Relaxed structures: P42/mnm RuIn3(100) on P21/c La2SiO5(100)

1 cell of RuIn3(100) on 1 of La2SiO5(100), with [010] along [001]; the film is strained by +3.1% and +0.1% in the plane and −1.3% along its normal. The learned potential PET-MAD placed the film on the substrate, for up to three pairs of terminations. DFT then relaxed up to 6 Å on each side of the interface, with the rest of the substrate held and the rest of the film rigid, and the same atoms of each slab alone.

The interface (42 In, 24 La, 60 O, 14 Ru and 12 Si atoms), relaxed in r2SCAN+rVV10:
152
Lattice="7.0117 0 0 0 7.5015 0 0 0 64" pbc="T T F"
O 3.188 2.057 7.047
O 5.381 4.184 7.006
La 3.077 4.416 7.025
La 6.583 6.833 7.024
O 1.875 7.061 7.004
O 6.694 1.685 7.057
Si 2.995 0.573 7.636
Si 6.502 3.172 7.641
O 0.812 4.177 7.673
O 4.316 7.069 7.673
O 2.751 0.82 9.279
O 6.256 2.931 9.284
O 3.131 4.634 9.276
O 6.638 6.611 9.276
La 0.793 4.695 10.16
La 4.298 6.557 10.158
La 0.518 1.007 10.403
La 4.025 2.742 10.406
O 5.261 0.927 11.288
O 1.755 2.817 11.289
O 5.526 4.762 11.357
O 2.02 6.491 11.357
O 0.614 0.531 12.869
O 4.12 3.22 12.869
Si 5.333 4.335 12.92
Si 1.827 6.917 12.92
O 3.093 0.281 13.498
O 6.598 3.47 13.498
La 5.428 1.155 13.716
La 1.922 2.596 13.716
O 1.589 5.646 13.875
O 5.095 5.607 13.875
O 0.286 1.856 15.506
O 3.792 1.895 15.506
La 6.964 4.905 15.666
La 3.458 6.347 15.666
O 2.288 4.032 15.883
O 5.793 7.221 15.883
Si 0.047 0.585 16.461
Si 3.553 3.166 16.461
O 4.766 4.281 16.512
O 1.26 6.971 16.512
O 6.862 0.994 18.038
O 3.356 2.757 18.038
O 0.116 4.699 18.093
O 3.622 6.553 18.093
La 4.862 4.686 18.986
La 1.357 6.566 18.986
La 4.567 0.935 19.189
La 1.062 2.816 19.189
O 2.303 0.948 20.082
O 5.808 2.802 20.082
O 2.568 4.744 20.137
O 6.074 6.508 20.137
O 4.664 0.531 21.663
O 1.158 3.22 21.663
Si 2.371 4.335 21.714
Si 5.877 6.917 21.714
O 0.131 0.281 22.292
O 3.637 3.47 22.292
La 2.466 1.155 22.51
La 5.972 2.596 22.51
O 2.132 5.607 22.669
O 5.638 5.646 22.669
O 0.83 1.895 24.3
O 4.335 1.856 24.3
La 4.002 4.905 24.459
La 0.496 6.347 24.459
O 6.337 4.032 24.677
O 2.831 7.221 24.677
Si 4.097 0.585 25.255
Si 0.591 3.166 25.255
O 1.804 4.281 25.306
O 5.31 6.971 25.306
O 3.912 1.006 26.826
O 0.384 2.759 26.829
O 4.171 4.68 26.912
O 0.629 6.536 26.891
La 1.886 4.696 27.776
La 5.381 6.557 27.795
La 1.563 0.917 27.977
La 5.142 2.81 28.017
O 3.032 6.59 28.803
O 6.354 0.924 28.899
O 2.844 2.772 28.86
O 6.64 4.695 28.996
Si 2.903 6.858 30.426
O 5.175 3.279 30.543
O 1.672 0.45 30.589
Si 6.499 4.264 30.587
O 4.173 0.244 30.889
La 2.943 2.634 31.121
O 0.669 3.244 31.097
O 2.627 5.4 31.076
La 6.377 0.93 31.396
O 6.558 5.604 31.513
In 1.279 5.295 32.784
In 3.971 7.121 33.947
Ru 5.806 1.476 33.965
In 4.151 3.494 34.1
In 0.315 3.416 35.104
Ru 2.472 5.265 35.081
In 0.283 7.076 35.134
In 4.915 1.482 36.356
In 4.853 5.29 36.429
In 2.427 3.479 37.33
Ru 0.302 5.259 37.306
In 2.429 7.033 37.335
Ru 3.777 1.507 38.649
In 5.96 3.319 38.649
In 5.969 7.201 38.646
In 1.365 1.51 39.715
In 1.365 5.259 39.718
Ru 5.968 1.507 40.785
In 3.781 3.317 40.784
In 3.776 7.203 40.789
In 0.269 3.451 42.101
Ru 2.461 5.257 42.106
In 0.277 7.072 42.11
In 4.871 1.509 43.174
In 4.873 5.26 43.172
In 2.462 3.456 44.246
Ru 0.271 5.258 44.242
In 2.46 7.061 44.247
Ru 3.777 1.507 45.563
In 5.96 3.319 45.563
In 5.969 7.201 45.56
In 1.365 1.51 46.629
In 1.365 5.259 46.633
Ru 5.968 1.507 47.699
In 3.781 3.317 47.698
In 3.776 7.203 47.704
In 0.269 3.451 49.016
Ru 2.461 5.257 49.02
In 0.277 7.072 49.024
In 4.871 1.509 50.089
In 4.873 5.26 50.086
In 2.462 3.456 51.161
Ru 0.271 5.258 51.157
In 2.46 7.061 51.161
Ru 3.782 1.51 52.455
In 5.95 3.315 52.487
In 5.953 7.197 52.488
In 1.408 1.506 53.529
In 1.392 5.255 53.492
Ru 6.026 1.506 54.541
In 3.83 3.197 54.828
In 3.83 7.32 54.833
Ru 2.353 5.256 55.807
In 0.331 3.419 55.897
In 0.33 7.088 55.896
In 4.721 5.257 56.978

The strained slab of P42/mnm RuIn3(100) alone (42 In and 14 Ru atoms), relaxed in r2SCAN+rVV10:
56
Lattice="7.0117 0 0 0 7.5015 0 0 0 38.4" pbc="T T F"
In 1.264 5.253 7.132
In 3.855 3.353 8.282
In 3.856 7.149 8.283
Ru 5.685 1.5 8.419
In 0.198 3.416 9.47
Ru 2.388 5.251 9.548
In 0.198 7.087 9.471
In 4.79 1.501 10.733
In 4.804 5.251 10.677
In 2.334 3.46 11.702
Ru 0.203 5.251 11.685
In 2.337 7.042 11.703
Ru 3.675 1.501 13.031
In 5.859 3.313 13.031
In 5.868 7.195 13.028
In 1.264 1.504 14.097
In 1.263 5.253 14.101
Ru 5.866 1.5 15.167
In 3.679 3.311 15.166
In 3.674 7.197 15.172
In 0.167 3.444 16.484
Ru 2.359 5.251 16.488
In 0.176 7.066 16.492
In 4.769 1.502 17.556
In 4.771 5.254 17.554
In 2.36 3.45 18.629
Ru 0.17 5.252 18.625
In 2.358 7.055 18.629
Ru 3.675 1.501 19.945
In 5.859 3.313 19.946
In 5.868 7.195 19.943
In 1.264 1.504 21.011
In 1.263 5.253 21.015
Ru 5.866 1.5 22.081
In 3.679 3.311 22.08
In 3.674 7.197 22.086
In 0.167 3.444 23.398
Ru 2.359 5.251 23.403
In 0.176 7.066 23.407
In 4.769 1.502 24.471
In 4.771 5.254 24.469
In 2.36 3.45 25.543
Ru 0.17 5.252 25.539
In 2.358 7.055 25.543
Ru 3.68 1.503 26.838
In 5.849 3.308 26.869
In 5.851 7.191 26.87
In 1.306 1.5 27.911
In 1.29 5.249 27.874
Ru 5.925 1.499 28.923
In 3.729 3.191 29.21
In 3.728 7.313 29.215
Ru 2.252 5.25 30.189
In 0.229 3.413 30.279
In 0.229 7.081 30.279
In 4.62 5.251 31.361
